ZrPt6Si4 (P-6m2)

ZrPt6Si4 was modelled from ZrNi6Si4 (P-6m2; itself a constructed crystal) by replacing Ni by Pt.

r2SCAN: meta-GGA DFT (our DFT code), gave the structure
HSE06: hybrid DFT (our DFT code), relaxed for itself
PBEsol: plane-wave DFT (our DFT code), relaxed for itself

Computing times, on virtual CPUs of a shared AMD EPYC server
Method | k-points | One run
r2SCAN (our DFT code) | 6×6×9 | 81 s on 1 CPU
r2SCAN (VASP) | 6×6×9 | not given
PBEsol (our DFT code) | 6×6×9 | 48 s on 1 CPU
r2SCAN+rVV10 (our DFT code) | 6×6×9 | 52 s on 1 CPU
HSE06 (our DFT code) | 6×6×9 | 68 s on 8 CPUs
One run is the wall time to compute the 11-atom cell from scratch, at fixed geometry with those k-points, plus any analysis of its bands, orbitals and charges, which differs between methods.

HSE06 tends to make a metal's bands too wide and its moments too large, so a GGA is often nearer to measurement. The density of states is a broadened average over interpolated bands, and can be 20% or more from the value at the Fermi level itself. A review of the runs doubts the density of states, as the average over energy may be far from the value at the Fermi level itself, and can even change the other way.

Property | Method and value
Formation energy (eV/atom) | r2SCAN gives −0.808, HSE06 gives −0.936, PBEsol gives −0.820
Volume per atom (Å³) | r2SCAN gives 15.28, HSE06 gives 15.13, PBEsol gives 15.06
Bulk modulus (GPa) | PBEsol gives 224
Density of states within 0.4 eV of E_F (states/eV per atom) | r2SCAN gives 0.32, HSE06 gives 0.26, PBEsol gives 0.36
Shear modulus (GPa) | PBEsol gives 50
Debye temperature from elasticity (K) | PBEsol gives 259

It has no band gap in r2SCAN, and the states at the Fermi level are mainly Pt d and Zr d. It has none in HSE06 either.

At 0 K, r2SCAN finds it unstable, with imaginary vibration at the zone centre (down to 25i cm⁻¹).

The crystal is hexagonal (P-6m2). Its primitive cell in JSON:
{"lattice_angstrom": [[7.1736, 0.0, 0.0], [-3.5868, 6.2125, 0.0], [0.0, 0.0, 3.7704]], "species": ["Si", "Si", "Si", "Si", "Pt", "Pt", "Pt", "Pt", "Pt", "Pt", "Zr"], "fractional": [[0.3333, 0.6667, 0.0], [0.809, 0.191, 0.5], [0.3819, 0.191, 0.5], [0.809, 0.6181, 0.5], [0.5327, 0.4673, 0.0], [0.9346, 0.4673, 0.0], [0.5327, 0.0654, 0.0], [0.1854, 0.8146, 0.5], [0.6291, 0.8146, 0.5], [0.1854, 0.3709, 0.5], [0.0, 0.0, 0.0]]}